Relaxed crystal structures

Mn4NBr5 (I41/a), relaxed in r2SCAN+U+rVV10:
{"group": "I4_1/a", "origin": 1, "cell": {"a": 5.65, "c": 32.244}, "sites": [["N", "4a", 0, 0, 0], ["Br", "4b", 0, 0, 0.5], ["Mn", "16f", 0.1956, 0.1952, 0.038], ["Br", "8e", 0, 0, 0.166], ["Br", "8e", 0, 0, 0.3337]]}

Mn4NBr5 (P1), relaxed in r2SCAN+U+rVV10:
{"group": "P1", "cell": {"a": 6.44, "b": 7.951, "c": 10.156, "alpha": 87.2, "beta": 74.2, "gamma": 85.55}, "sites": [["Mn", "1a", 0, 0, 0], ["Mn", "1a", 0.0095, 0.3022, 0.478], ["Mn", "1a", 0.1715, 0.0083, 0.2633], ["Mn", "1a", 0.2168, 0.3022, 0.7265], ["Mn", "1a", 0.3608, 0.5601, 0.4808], ["Mn", "1a", 0.3919, 0.7555, 0.0305], ["Mn", "1a", 0.8118, 0.5575, 0.6994], ["Mn", "1a", 0.8415, 0.7409, 0.2395], ["N", "1a", 0.0977, 0.457, 0.5921], ["N", "1a", 0.1038, 0.8502, 0.1398], ["Br", "1a", 0.0816, 0.3247, 0.2174], ["Br", "1a", 0.1142, 0.986, 0.5213], ["Br", "1a", 0.3767, 0.0269, 0.8241], ["Br", "1a", 0.3949, 0.5353, 0.8401], ["Br", "1a", 0.5436, 0.5504, 0.2132], ["Br", "1a", 0.589, 0.0188, 0.1996], ["Br", "1a", 0.6008, 0.2753, 0.5183], ["Br", "1a", 0.6612, 0.7496, 0.5076], ["Br", "1a", 0.823, 0.7673, 0.8882], ["Br", "1a", 0.8448, 0.2753, 0.9051]]}

MnBr2 (P42/nmc), relaxed in r2SCAN+U+rVV10:
{"group": "P4_2/nmc", "origin": 1, "cell": {"a": 4.014, "c": 11.411}, "sites": [["Mn", "2a", 0, 0, 0], ["Br", "4d", 0, 0.5, 0.133]]}

Mn4PBr5 (C2/m), relaxed in r2SCAN+U+rVV10:
{"group": "C2/m", "cell": {"a": 16.921, "b": 3.812, "c": 7.582, "beta": 103.09}, "sites": [["P", "2a", 0, 0, 0], ["Br", "2c", 0, 0, 0.5], ["Mn", "4i", 0.5059, 0, 0.2235], ["Mn", "4i", 0.1534, 0, 0.0855], ["Br", "4i", 0.6684, 0, 0.3366], ["Br", "4i", 0.3302, 0, 0.1596]]}

Mn4NBr5 (C2/m), relaxed in r2SCAN+U+rVV10:
{"group": "C2/m", "cell": {"a": 16.976, "b": 3.597, "c": 7.347, "beta": 102.54}, "sites": [["N", "2a", 0, 0, 0], ["Br", "2c", 0, 0, 0.5], ["Mn", "4i", 0.5011, 0, 0.2034], ["Mn", "4i", 0.1252, 0, 0.0621], ["Br", "4i", 0.6621, 0, 0.3279], ["Br", "4i", 0.3387, 0, 0.1698]]}

Mn4NBr5 (P-1), relaxed in r2SCAN+U+rVV10:
{"group": "P-1", "cell": {"a": 8.71, "b": 9.285, "c": 6.309, "alpha": 89.41, "beta": 105.69, "gamma": 65.08}, "sites": [["N", "2i", 0.111, 0.9592, 0.2928], ["Mn", "2i", 0.9045, 0.166, 0.0289], ["Mn", "2i", 0.0776, 0.0936, 0.605], ["Mn", "2i", 0.2984, 0.0335, 0.2591], ["Mn", "2i", 0.3236, 0.7328, 0.4902], ["Br", "2i", 0.3732, 0.8682, 0.8741], ["Br", "2i", 0.6097, 0.7933, 0.4501], ["Br", "2i", 0.1257, 0.2729, 0.9461], ["Br", "2i", 0.879, 0.3649, 0.3589], ["Br", "2i", 0.6284, 0.4571, 0.7944]]}

Mn4AsBr5 (I41/a), relaxed in r2SCAN+U+rVV10:
{"group": "I4_1/a", "origin": 1, "cell": {"a": 5.804, "c": 34.719}, "sites": [["As", "4a", 0, 0, 0], ["Br", "4b", 0, 0, 0.5], ["Mn", "16f", 0.2294, 0.2292, 0.0459], ["Br", "8e", 0, 0, 0.1619], ["Br", "8e", 0, 0, 0.3381]]}

Mn4NBr5 (P-3m1), relaxed in r2SCAN+U+rVV10:
{"group": "P-3m1", "cell": {"a": 3.771, "c": 37.828}, "sites": [["N", "2d", "1/3", "2/3", 0.0309], ["Mn", "2d", "2/3", "1/3", 0.0243], ["Mn", "2d", "1/3", "2/3", 0.0817], ["Mn", "2c", 0, 0, 0.2484], ["Mn", "2c", 0, 0, 0.4161], ["Br", "2d", "2/3", "1/3", 0.1218], ["Br", "2d", "1/3", "2/3", 0.2072], ["Br", "2d", "2/3", "1/3", 0.2895], ["Br", "2d", "1/3", "2/3", 0.375], ["Br", "2d", "2/3", "1/3", 0.4573]]}

Mn4NBr5 (P-3m1), relaxed in r2SCAN+U+rVV10:
{"group": "P-3m1", "cell": {"a": 3.723, "c": 37.297}, "sites": [["N", "2d", "1/3", "2/3", 0.0354], ["Mn", "2d", "2/3", "1/3", 0.0217], ["Mn", "2c", 0, 0, 0.0711], ["Mn", "2c", 0, 0, 0.2426], ["Mn", "2c", 0, 0, 0.4141], ["Br", "2d", "2/3", "1/3", 0.1136], ["Br", "2d", "1/3", "2/3", 0.2003], ["Br", "2d", "2/3", "1/3", 0.2848], ["Br", "2d", "1/3", "2/3", 0.3718], ["Br", "2d", "2/3", "1/3", 0.4564]]}
